Relaxed structures: amorphous Al58Zr35Hf7 oxide

A learned potential made each cell by melting and quenching, and DFT then relaxed it at 0 K.

A cell of the glass, with its volume free (Al22Hf3O65Zr13), relaxed in r2SCAN+rVV10:
103
Lattice="10.5443 0 0 0 10.5443 0 0 0 10.5443" pbc="T T T"
Zr 3.036 6.557 0.014
O 0.88 6.773 0.164
Zr 0.573 4.482 0.328
Al 6.13 6.535 0.528
Al 7.297 0.654 0.594
Zr 0.18 0.856 0.556
O 6.996 9.486 0.56
O 4.209 10.305 0.552
O 6.764 4.879 0.725
O 9.327 5.264 0.822
O 4.66 3.143 0.986
Al 4.793 1.364 1.238
O 1.303 2.522 1.165
O 2.293 4.959 1.482
O 4.576 5.978 1.568
O 2.738 8.009 1.568
Zr 0.608 7.979 1.749
O 9.502 9.351 1.69
O 1.337 10.144 1.834
O 7.18 7.125 1.929
O 6.47 1.257 2.002
Al 3.135 9.811 2.029
Al 3.868 4.305 2.087
Al 7.768 8.79 2.132
O 9.828 1.437 2.569
Zr 8.311 5.369 2.571
O 3.835 0.842 2.662
O 9.804 3.859 2.829
O 10.126 6.672 2.934
Zr 1.008 2.776 3.139
O 6.434 9.49 3.23
O 7.328 3.644 3.294
Hf 4.383 7.175 3.308
O 3.051 3.153 3.372
Al 8.734 2.6 3.61
O 3.631 9.001 3.613
Al 6.333 0.667 3.675
O 4.709 4.817 3.715
Hf 10.296 10.328 3.688
O 0.837 8.624 3.94
O 8.637 8.755 3.91
O 1.402 1.08 4.165
O 7.986 1.051 4.233
Al 3.605 1.605 4.286
O 5.409 2.019 4.405
Al 5.985 3.704 4.421
O 8.24 5.948 4.507
O 2.918 6.665 4.49
O 1.114 4.332 4.566
O 5.912 7.291 4.629
Al 7.048 8.688 4.781
Hf 9.845 7.296 4.909
Zr 3.023 4.663 5.024
O 9.395 2.815 5.309
Zr 2.49 8.987 5.433
O 3.702 0.224 5.454
O 9.954 10.265 5.667
Al 10.442 4.143 5.849
Al 6.825 6.192 5.796
O 6.537 10.062 5.826
O 6.293 4.534 5.875
O 3.326 2.772 6.02
O 8.047 7.712 6.131
Zr 8.423 0.9 6.277
O 10.148 5.81 6.293
O 0.841 8.004 6.452
O 4.024 8.411 6.699
O 3.441 5.508 6.829
Al 3.038 1.164 6.943
Al 5.143 9.785 6.92
O 1.814 10.401 6.913
O 1.012 3.878 7.178
O 6.054 6.88 7.343
O 4.599 0.73 7.696
O 9.917 1.562 7.687
Zr 0.056 9.649 7.739
O 7.39 1.749 7.803
Al 4.249 6.87 7.781
O 8.545 9.908 7.763
Zr 0.635 6.389 8.107
Al 0.762 2.51 8.223
Zr 3.374 4.014 8.202
Zr 7.653 8.076 8.154
Al 5.794 1.691 8.439
O 2.441 2.089 8.41
O 9.816 7.846 8.495
O 5.965 9.341 8.532
O 2.584 7.305 8.655
O 5.15 3.264 8.768
Al 8.755 2.21 9.009
O 9.856 5.192 9
O 4.397 5.592 9.234
O 1.935 4.839 9.385
O 7.734 3.557 9.54
O 0.646 10.344 9.543
O 10.439 2.757 9.747
O 7.441 6.746 9.719
Al 8.318 5.204 9.925
O 6.025 1.448 10.186
Al 5.41 9.334 10.226
Al 6.04 3.542 10.336
O 8.76 1.081 10.408
O 4.929 7.721 10.479

A cell of the glass, with its volume free (Al22Hf2O63Zr13), relaxed in r2SCAN+rVV10:
100
Lattice="10.3805 0 0 0 10.3805 0 0 0 10.3805" pbc="T T T"
O 5.428 10.223 0.126
Hf 9.355 9.071 0.154
Al 9.864 5.523 0.306
O 4.619 7.656 0.312
O 6.139 2.65 0.482
O 7.425 7.772 0.794
O 1.588 2.321 1.019
O 8.864 2.73 1.009
O 0.84 4.709 1.028
Al 7.495 1.624 1.05
Al 2.436 0.754 1.212
O 8.455 5.305 1.393
Zr 4.038 6.063 1.409
O 4.093 1.488 1.451
O 3.557 9.507 1.634
O 3.509 4.119 1.874
O 6.986 0.399 2.126
Al 5.206 10.287 2.067
Al 7.487 6.564 2.219
O 9.303 9.516 2.153
O 1.458 10.261 2.381
Al 8.571 3.882 2.53
O 5.786 6.237 2.637
Zr 5.004 2.825 2.692
Hf 1.57 3.515 2.701
Al 2.625 8.871 3.043
Al 7.707 9.348 3.002
O 7.021 3.13 3.067
O 3.534 7.288 3.075
O 5.854 8.948 3.181
Al 0.177 9.687 3.389
O 10.065 3.507 3.465
O 8.127 7.631 3.491
O 5.08 1.01 3.647
O 1.009 8.072 3.574
O 2.576 2.25 3.821
O 8.03 5.217 3.807
O 2.045 5.15 3.883
Al 5.133 7.4 3.978
O 4.808 3.774 4.421
Al 1.312 6.645 4.545
O 3.188 9.589 4.527
O 8.097 10.088 4.586
Al 8.586 6.644 4.914
O 0.442 0.082 4.96
O 10.184 5.864 5.042
Zr 6.74 4.231 5.054
Zr 6.043 10.348 5.122
Al 10.129 4.064 5.197
O 5.043 5.966 5.305
Zr 2.688 0.881 5.379
Zr 3.244 4.666 5.513
O 5.704 8.346 5.534
O 8.658 3.413 5.863
O 2.428 6.71 5.908
O 6.482 2.356 6.005
O 1.203 3.516 5.955
O 7.519 5.858 6.2
O 8.92 7.876 6.228
O 4.569 0.565 6.334
O 3.537 2.779 6.433
Zr 9.561 9.833 6.436
O 7.433 0.266 6.912
Al 8.086 2.071 6.894
Zr 5.9 6.959 6.98
Al 5.071 2.217 7.088
O 1.966 1.072 7.382
O 9.649 1.271 7.504
Al 1.979 2.957 7.476
O 0.729 8.984 7.48
O 2.789 4.698 7.597
O 5.618 4.019 7.94
O 0.476 6.084 7.885
Zr 2.251 6.865 7.941
O 4.367 6.442 8.072
Zr 9.113 6.868 8.088
O 5.872 8.476 8.549
O 5.44 1.376 8.563
O 7.929 2.585 8.61
Al 1.735 10.097 8.572
O 7.123 6.336 8.695
O 8.549 8.833 8.68
Zr 6.775 10.203 8.804
Al 4.173 4.783 8.866
O 0.993 3.151 8.974
O 2.725 8.596 9.007
O 9.032 4.882 9.268
Zr 9.808 1.965 9.47
Zr 7.08 4.234 9.462
O 3.623 3.15 9.565
O 0.364 0.07 9.821
O 2.99 0.456 9.865
O 2.854 5.533 10.011
Al 6.165 7.229 9.954
Al 4.571 1.684 10.076
O 8.183 0.487 10.2
O 10.049 7.226 10.215
Al 3.916 9.206 10.211
Al 2.081 3.812 10.317
O 5.538 5.367 10.37

A cell of the glass, with its volume free (Al20Hf3O62Zr13), relaxed in r2SCAN+rVV10:
98
Lattice="10.357 0 0 0 10.357 0 0 0 10.357" pbc="T T T"
O 9.926 4.457 0.136
O 2.342 9.358 0.281
Zr 1.436 1.077 0.404
O 9.703 1.483 0.36
O 0.866 6.742 0.434
Zr 5.618 3.839 0.493
Al 3.996 9.998 0.634
O 3.573 4.006 0.664
Zr 8.325 8.098 0.693
O 3.643 7.024 0.912
O 3.334 1.206 1.215
O 10.118 9.018 1.16
Al 1.352 8.218 1.306
O 1.155 2.856 1.416
O 7.869 3.277 1.409
Al 9.7 2.948 1.542
Al 10.352 5.579 1.509
O 6.429 7.993 1.52
O 6.059 5.423 1.692
O 7.873 10.059 1.78
Al 5.091 6.899 1.879
O 5.679 2.388 1.961
O 8.923 6.551 2.028
Al 2.567 3.797 2.111
O 4.801 9.842 2.171
Al 9.578 10.313 2.325
O 0.968 0.393 2.434
O 1.482 5.245 2.513
Al 6.441 9.453 2.645
Al 7.309 2.067 2.721
O 9.728 4.302 2.828
O 9.16 1.671 3.005
Zr 7.667 5.107 2.967
Zr 4.384 1.344 3.102
O 1.559 7.753 3.055
O 3.769 4.755 3.271
Al 2.755 6.312 3.342
O 2.567 2.585 3.519
O 4.306 7.249 3.458
O 6.498 0.723 3.734
O 9.47 9.307 3.834
Al 1.602 1.144 3.861
O 7.549 3.225 4.154
Al 0.485 4.853 4.209
O 6.587 8.59 4.207
O 3.019 0.161 4.282
O 6.737 6.068 4.279
O 4.848 2.623 4.726
Hf 0.268 7.929 4.748
Al 9.27 2.278 4.757
Al 5.463 7.25 4.824
O 2.007 5.574 4.911
O 9.751 6.141 4.909
O 0.526 1.345 5.232
Zr 7.92 9.712 5.231
Zr 3.697 4.274 5.299
O 10.009 3.756 5.381
Al 3.128 9.496 5.644
O 8.194 1.283 5.761
O 4.592 8.603 5.93
Zr 6.389 2.386 5.995
O 4.822 5.94 5.972
O 1.789 8.392 5.968
O 9.477 8.731 6.246
Al 9.034 4.98 6.339
O 2.415 3.239 6.745
O 7.864 6.271 6.796
O 7.638 3.816 6.902
O 7.095 9.077 6.913
O 2.623 0.086 7.098
O 4.968 3.686 7.054
O 5.684 0.862 7.194
Hf 1.217 1.663 7.247
Zr 6.141 5.376 7.625
Zr 5.274 8.905 7.836
O 9.848 4.844 7.932
Zr 8.504 7.849 7.9
O 9.742 2.004 8.006
O 0.311 7.412 8.148
Hf 1.664 8.808 8.079
O 6.239 7.34 8.488
O 3.4 7.909 8.561
Zr 3.328 3.674 8.655
O 0.554 0.005 8.804
Al 5.894 1.218 8.912
Zr 8.697 3.521 9.036
O 2.072 5.359 8.979
O 2.04 2.167 9.099
O 4.631 5.319 9.126
Al 9.125 0.655 9.184
O 7.561 1.644 9.18
Al 0.293 5.901 9.199
O 6.967 4.442 9.345
O 8.383 9.389 9.326
O 4.896 2.52 9.414
Al 3.353 6.441 9.641
O 8.777 6.758 9.628
O 5.094 10.104 9.593

A cell of the glass, with its volume free (Al22Hf2O63Zr13), relaxed in r2SCAN+rVV10:
100
Lattice="10.4616 0 0 0 10.4616 0 0 0 10.4616" pbc="T T T"
Zr 4.112 0.988 0.03
O 3.871 4.044 0.038
O 6.34 5.344 0.195
O 7.055 8.061 0.202
Al 8.89 7.867 0.255
Zr 2.578 8.472 0.395
Al 5.569 3.79 0.555
O 0.741 4.132 0.648
O 8.624 4.16 0.607
O 4.427 7.402 0.592
Al 10.036 2.796 0.994
O 2.209 6.327 1.207
O 8.919 9.399 1.18
O 0.605 1.069 1.295
O 2.865 10.334 1.273
O 5.491 10.439 1.483
Zr 2.574 4.268 1.69
O 0.968 8.575 1.816
O 3.883 2.125 1.889
O 8.873 6.775 1.865
Al 10.386 9.997 1.883
Zr 6.993 9.279 2.088
O 6.298 3.441 2.153
Al 7.981 3.948 2.215
Hf 0.46 6.673 2.179
Al 4.457 6.926 2.308
Al 2.329 1.185 2.439
O 9.212 2.746 2.548
O 6.13 7.27 2.669
O 7.647 0.662 2.766
O 1.65 2.817 2.761
Zr 5.766 1.539 2.852
O 4.061 5.255 2.863
Al 7.698 6.741 3.178
O 3.556 8.11 3.205
O 1.202 5.158 3.401
O 10.092 10.42 3.532
O 7.829 5.047 3.614
Al 8.991 1.443 3.853
O 8.035 8.322 3.857
O 2.616 0.441 4.042
O 0.242 7.361 4.179
O 5.767 10.055 4.199
Al 1.1 3.579 4.332
O 5.014 1.958 4.634
O 7.502 2.426 4.56
Al 3.859 4.953 4.597
Zr 3.825 9.448 4.596
O 0.007 2.231 4.719
O 2.871 3.522 4.939
Al 7.081 4.093 4.937
Zr 9.605 8.946 4.941
O 5.51 4.933 5.29
Al 1.028 6.19 5.254
O 8.631 0.345 5.529
O 2.811 6.03 5.476
O 0.252 4.641 5.699
Zr 6.657 0.835 5.864
O 0.813 9.611 6.191
Zr 0.476 1.175 6.343
Zr 3.919 2.332 6.308
O 3.583 8.294 6.317
O 7.864 4.79 6.355
O 4.649 0.26 6.563
O 9.143 8.004 6.637
O 5.981 2.72 6.764
Al 9.491 4.297 6.943
O 0.981 6.885 6.949
O 2.064 2.043 7.071
O 9.509 2.563 7.199
O 6.599 8.913 7.273
Zr 6.005 5.081 7.383
O 4.01 4.368 7.545
Zr 2.842 6.285 7.569
Hf 4.704 9.017 7.738
Al 7.935 7.972 7.877
Zr 0.46 8.641 8.039
O 7.289 1.019 8.097
O 10.302 0.362 8.189
O 4.895 6.83 8.337
Al 8.937 1.474 8.45
O 4.308 2.071 8.539
Al 6.114 2.257 8.571
O 9.514 4.878 8.644
O 7.325 6.411 8.578
O 6.888 3.853 8.733
O 1.867 4.815 8.759
O 2.335 7.761 8.866
Al 3.017 3.384 8.965
O 9.116 8.489 9.057
O 4.131 9.686 9.517
Al 7.949 4.958 9.639
Al 0.429 5.222 9.716
O 2.205 1.97 9.844
O 1.145 9.634 9.818
Al 0.767 0.9 9.869
O 9.671 1.928 9.964
Al 5.824 6.936 10.054
O 5.918 2.153 10.386
O 10.37 6.746 10.441

A cell of the glass, with its volume free (Al22Hf3O65Zr13), relaxed in r2SCAN+rVV10:
103
Lattice="10.5156 0 0 0 10.5156 0 0 0 10.5156" pbc="T T T"
O 2.663 1.992 0.093
Al 6.667 3.427 0.11
O 8.362 3.075 0.293
O 1.046 5.121 0.442
O 0.385 7.521 0.526
O 5.409 8.61 0.599
O 3.016 7.618 0.659
Zr 2.852 3.948 0.755
O 7.001 0.242 0.916
O 1.338 0.019 1.146
O 9.518 9.725 1.064
O 9.002 5.625 1.252
Hf 4.94 6.779 1.33
Zr 10.07 3.879 1.362
O 6.153 4.371 1.484
Hf 8.909 7.705 1.468
O 3.871 0.031 1.603
Al 2.518 1.288 1.824
O 3.445 5.478 1.978
Zr 1.71 6.879 2.028
O 3.822 2.67 2.15
O 7.028 6.792 2.14
O 1.328 3.145 2.188
Al 7.557 5.087 2.386
Al 7.381 0.16 2.612
Zr 0.152 10.068 2.77
Al 4.135 9.336 2.887
O 10.449 7.77 3.033
O 2.289 8.686 2.974
O 8.144 8.978 2.972
O 6.832 1.955 3.088
O 8.879 4.074 3.182
O 4.803 7.673 3.167
O 9.118 0.87 3.286
O 1.657 0.964 3.418
Zr 5.276 3.27 3.378
O 1.069 5.372 3.414
O 5.904 9.93 3.42
Al 1.768 3.792 3.819
O 6.587 4.81 3.98
Zr 6.754 7.926 3.995
Al 8.073 1.804 4.393
O 3.78 9.887 4.536
O 3.377 3.796 4.562
Hf 0.02 6.526 4.733
O 8.458 6.556 4.688
Al 2.312 8.969 4.82
O 5.034 1.939 4.938
Al 5.362 0.187 4.993
Al 8.189 4.726 4.961
O 0.723 9.869 5.017
O 0.917 2.95 5.1
O 2.032 7.184 5.13
Al 1.251 1.168 5.185
O 7.264 0.513 5.304
O 8.194 3.045 5.587
O 7.028 8.434 5.832
Al 3.713 2.63 5.863
O 9.955 4.915 5.892
O 2.742 1.207 6.235
O 10.451 1.226 6.535
O 10.498 7.611 6.452
Al 0.015 3.194 6.684
O 7.251 5.113 6.719
O 2.421 9.199 6.744
O 5.146 10.187 6.696
Zr 8.48 7.041 7.104
Zr 2.099 7.221 7.166
Zr 0.185 9.813 7.222
Zr 7.145 10.334 7.22
Al 7.603 3.383 7.29
O 4.3 3.537 7.28
O 3.744 6.027 7.34
O 8.841 9.136 7.51
Al 3.546 10.445 7.493
O 6.66 1.888 7.578
O 1.572 3.139 7.88
O 9.222 3.216 7.979
O 6.619 7.344 8.032
Al 2.809 4.477 8.079
Zr 5.586 5.626 8.108
O 1.474 5.672 8.344
Al 5.236 2.498 8.511
O 4.08 1.197 8.601
O 9.325 6.336 8.709
O 0.981 8.14 8.719
O 1.262 0.232 8.768
O 6.521 3.953 8.884
O 8.746 0.632 9.09
O 6.422 9.802 9.104
Al 1.554 1.908 9.238
O 3.585 9.429 9.167
Al 9.191 2.26 9.455
Al 0.355 6.415 9.545
O 3.755 4.446 9.572
Al 6.37 8.052 9.67
O 5.665 6.364 9.996
O 0.2 2.544 10.227
Zr 1.903 9.182 10.222
O 5.577 2.143 10.274
O 8.014 8.251 10.292
Zr 5.005 0.151 10.388
Al 8.207 10.057 10.353

A cell of the glass, with its volume free (Al22Hf3O65Zr13), relaxed in r2SCAN+rVV10:
103
Lattice="10.5658 0 0 0 10.5658 0 0 0 10.5658" pbc="T T T"
O 9.268 9.257 0.127
O 2.991 6.292 0.18
O 2.101 4.079 0.407
Al 0.477 9.227 0.496
Zr 8.563 5.066 0.629
O 3.338 9.11 0.911
Al 3.91 4.929 0.974
Hf 5.258 9.894 0.957
O 7.86 6.88 1.364
O 9.774 3.207 1.567
O 0.348 5.657 1.605
O 6.984 1.709 1.711
Al 0.849 3.891 1.702
O 1.119 10.427 1.731
O 5.042 6.027 1.888
Zr 8.624 8.771 2.022
O 4.116 3.586 2.132
O 0.083 8.199 2.107
O 6.627 9.407 2.322
O 4.174 0.345 2.355
Al 2.674 9.862 2.429
O 7.719 4.471 2.461
O 9.116 0.092 2.626
Zr 5.238 2.117 2.838
O 2.542 5.642 2.779
Al 1.12 6.836 2.793
Zr 8.533 2.508 3.012
Hf 6.817 6.164 3.014
O 1.378 3.217 3.23
O 2.648 8.102 3.243
Al 3.951 6.636 3.266
Al 0.194 0.089 3.386
Al 3.048 4.086 3.73
O 8.32 7.613 3.743
O 5.372 7.538 3.791
O 1.997 10.517 4.054
O 6.721 2.791 4.159
O 3.763 2.491 4.275
O 10.032 1.419 4.436
O 4.379 5.232 4.426
O 5.634 0.648 4.487
O 0.613 6.99 4.541
Zr 6.138 9.239 4.461
O 9.17 3.827 4.722
Al 9.621 7.807 4.944
O 10.423 9.465 4.933
O 6.962 5.582 4.989
Zr 0.521 3.141 5.192
O 1.994 4.527 5.161
Zr 1.946 8.71 5.267
O 4.12 9.461 5.284
O 7.914 9.601 5.408
Zr 3.512 0.94 5.471
Al 6.343 1.846 5.599
Al 9.256 0.228 5.963
O 3.335 7.191 5.997
O 1.891 1.955 6.209
Zr 5.23 5.839 6.199
O 6.173 8.007 6.233
Zr 8.406 4.96 6.262
O 7.812 1.42 6.381
O 8.833 7.04 6.367
O 4.937 1.896 6.645
O 0.026 4.738 6.695
Zr 1.888 5.836 6.658
Al 7.841 8.482 6.908
O 2.376 10.053 6.896
O 1.023 7.77 7.027
O 10.095 1.421 7.166
O 6.545 4.695 7.296
O 3.63 4.762 7.265
Hf 4.393 8.689 7.265
O 9.212 9.633 7.441
O 5.333 10.221 7.894
Zr 1.362 1.087 8.05
Al 8.388 1.981 7.954
O 8.822 3.683 8.006
O 5.137 6.939 8.147
Al 5.087 1.3 8.412
Al 10.484 4.261 8.45
O 6.507 2.401 8.631
O 1.573 5.385 8.646
Al 1.355 8.543 8.568
O 3.356 1.786 8.729
O 7.511 8.464 8.698
O 1.006 2.91 8.799
O 3.088 8.414 8.809
Zr 3.007 3.803 8.98
Al 6.467 4.206 9.107
Al 8.71 9.758 9.122
Al 6.41 7.259 9.331
O 0.837 10.092 9.332
O 8.341 0.91 9.426
O 7.195 5.764 9.664
O 10.104 5.192 9.881
O 4.753 4.255 9.964
O 0.899 7.716 10.105
O 5.57 0.805 10.266
Al 3.654 7.81 10.333
Al 7.085 1.807 10.43
Al 1.168 5.932 10.42
O 7.502 3.514 10.48
O 5.407 8.148 10.474
